Relaxed point defects in Li2Tl3Cu2NaIn2S10 (C2)

Each is one defect in a periodic cell, named by the atoms that it adds and removes. Nearby atoms may have rearranged, and its site needn't be the most stable one. Unless it was free, the lattice is the bulk crystal's, which may come from another functional.

One Cu vacancy (Cu7In8Li8Na4S40Tl12), relaxed in r2SCAN:
79
Lattice="11.4246 0 -0.0023 5.71 0 11.5727 -8.565 -14.207 -17.3591" pbc="T T T"
S -4.332 -12.763 -12.883
S 1.342 -12.767 -12.869
Li -2.863 -14.205 -11.594
Li 2.867 -14.205 -11.553
Cu 0.002 -11.419 -11.574
S -1.338 -12.767 -10.279
S 4.337 -12.763 -10.264
S -4.277 -10.079 -10.339
S 1.348 -10.048 -10.281
Tl 2.849 -11.458 -8.713
Tl -2.874 -11.373 -8.708
Na 5.728 -8.553 -8.735
Na -0.014 -8.49 -8.653
S 1.54 -6.955 -7.176
S 7.237 -6.981 -7.197
S 1.336 -12.764 -7.062
S 7.073 -12.773 -7.102
S 4.314 -10.075 -7.078
S -1.374 -10.08 -7.039
Cu -0.003 -11.434 -5.752
Cu 5.717 -11.434 -5.823
In -2.855 -8.531 -5.786
In 2.857 -8.536 -5.788
In -0.003 -5.617 -5.777
In 5.718 -5.617 -5.798
S -1.359 -12.773 -4.473
S 4.379 -12.764 -4.513
S 1.4 -10.075 -4.497
S 7.089 -10.08 -4.537
S -1.522 -6.981 -4.378
S 4.174 -6.955 -4.399
S 1.307 -4.199 -4.202
S 7.028 -4.201 -4.217
Tl 2.866 -11.458 -2.862
Tl 8.588 -11.373 -2.867
Na 5.728 -8.49 -2.922
Li 2.85 -5.58 -2.888
Li 8.574 -5.574 -2.902
Cu -0.01 -2.83 -2.891
Cu 5.721 -2.834 -2.897
Na -0.013 -8.553 -2.84
S 4.393 -4.193 -1.586
S 10.121 -4.211 -1.58
S 1.25 -1.494 -1.511
S 6.977 -1.503 -1.505
S 1.554 -6.976 -1.389
S 7.228 -6.934 -1.408
S 4.366 -10.048 -1.294
S 9.991 -10.079 -1.236
In 2.885 -8.534 0.034
In 8.539 -8.534 -0.036
In 0 -5.645 0
In 5.712 -5.59 -0.001
Tl 2.846 -2.853 0.002
Tl 8.579 -2.853 -0.004
Li 0 0.001 0
Li 5.712 -0.018 -0.001
S 9.871 -6.976 1.387
S 4.197 -6.934 1.406
S 4.448 -1.503 1.503
S 10.175 -1.494 1.509
S 1.304 -4.211 1.577
S 7.032 -4.193 1.583
Li 2.851 -5.574 2.899
Li 8.574 -5.58 2.886
Cu 5.704 -2.834 2.894
Cu 11.435 -2.83 2.889
Tl 2.904 -0.001 2.92
Tl 8.57 -0.034 2.888
S 4.397 -4.201 4.215
S 10.118 -4.199 4.2
S 6.972 -1.501 4.271
S 12.691 -1.48 4.26
Tl 8.567 -2.855 5.785
Tl 2.855 -2.824 5.786
S 4.444 -1.48 7.31
S 10.163 -1.501 7.3
Tl 8.565 -0.034 8.682
Tl 14.231 -0.001 8.651
